Relaxed crystal structures

SnSbTe (P-3m1), relaxed in r2SCAN+rVV10:
{"group": "P-3m1", "cell": {"a": 4.318, "c": 12.054}, "sites": [["Sb", "2d", "1/3", "2/3", 0.0627], ["Sn", "2c", 0, 0, 0.2427], ["Te", "2d", "1/3", "2/3", 0.6276]]}

SnAsTe (P-3m1), relaxed in r2SCAN+rVV10:
{"group": "P-3m1", "cell": {"a": 4.12, "c": 11.662}, "sites": [["As", "2d", "1/3", "2/3", 0.0494], ["Sn", "2c", 0, 0, 0.2185], ["Te", "2d", "1/3", "2/3", 0.6389]]}

SnTe (R-3m), relaxed in r2SCAN+rVV10:
{"group": "R-3m", "cell": {"a": 4.298, "c": 25.24}, "sites": [["Sn", "6c", 0, 0, 0.3755], ["Te", "6c", 0, 0, 0.1043]]}

SnSbTe (R-3m), relaxed in r2SCAN+rVV10:
{"group": "R-3m", "cell": {"a": 4.195, "c": 40.653}, "sites": [["Sb", "6c", 0, 0, 0.3137], ["Sn", "6c", 0, 0, 0.4206], ["Te", "6c", 0, 0, 0.1276]]}

BiSnTe (P-3m1), relaxed in r2SCAN+rVV10:
{"group": "P-3m1", "cell": {"a": 4.398, "c": 12.257}, "sites": [["Bi", "2d", "1/3", "2/3", 0.0679], ["Sn", "2c", 0, 0, 0.2552], ["Te", "2d", "1/3", "2/3", 0.6201]]}

SnSb2Te (R-3m), relaxed in r2SCAN+rVV10:
{"group": "R-3m", "cell": {"a": 4.324, "c": 47.466}, "sites": [["Sb", "6c", 0, 0, 0.3096], ["Sb", "6c", 0, 0, 0.0555], ["Sn", "6c", 0, 0, 0.4347], ["Te", "6c", 0, 0, 0.199]]}

SnGeTe2 (R-3m), relaxed in r2SCAN+rVV10:
{"group": "R-3m", "cell": {"a": 4.205, "c": 47.389}, "sites": [["Ge", "6c", 0, 0, 0.3152], ["Te", "6c", 0, 0, 0.0481], ["Sn", "6c", 0, 0, 0.4324], ["Te", "6c", 0, 0, 0.2001]]}

SnSbTe (R-3m), relaxed in r2SCAN+rVV10:
{"group": "R-3m", "cell": {"a": 4.302, "c": 36.783}, "sites": [["Sb", "6c", 0, 0, 0.3541], ["Sn", "6c", 0, 0, 0.0797], ["Te", "6c", 0, 0, 0.2108]]}

SnSbTe (P-3m1), relaxed in r2SCAN+rVV10:
{"group": "P-3m1", "cell": {"a": 4.422, "c": 10.846}, "sites": [["Sb", "1a", 0, 0, 0], ["Sb", "1b", 0, 0, 0.5], ["Sn", "2d", "1/3", "2/3", 0.1529], ["Te", "2d", "1/3", "2/3", 0.6623]]}
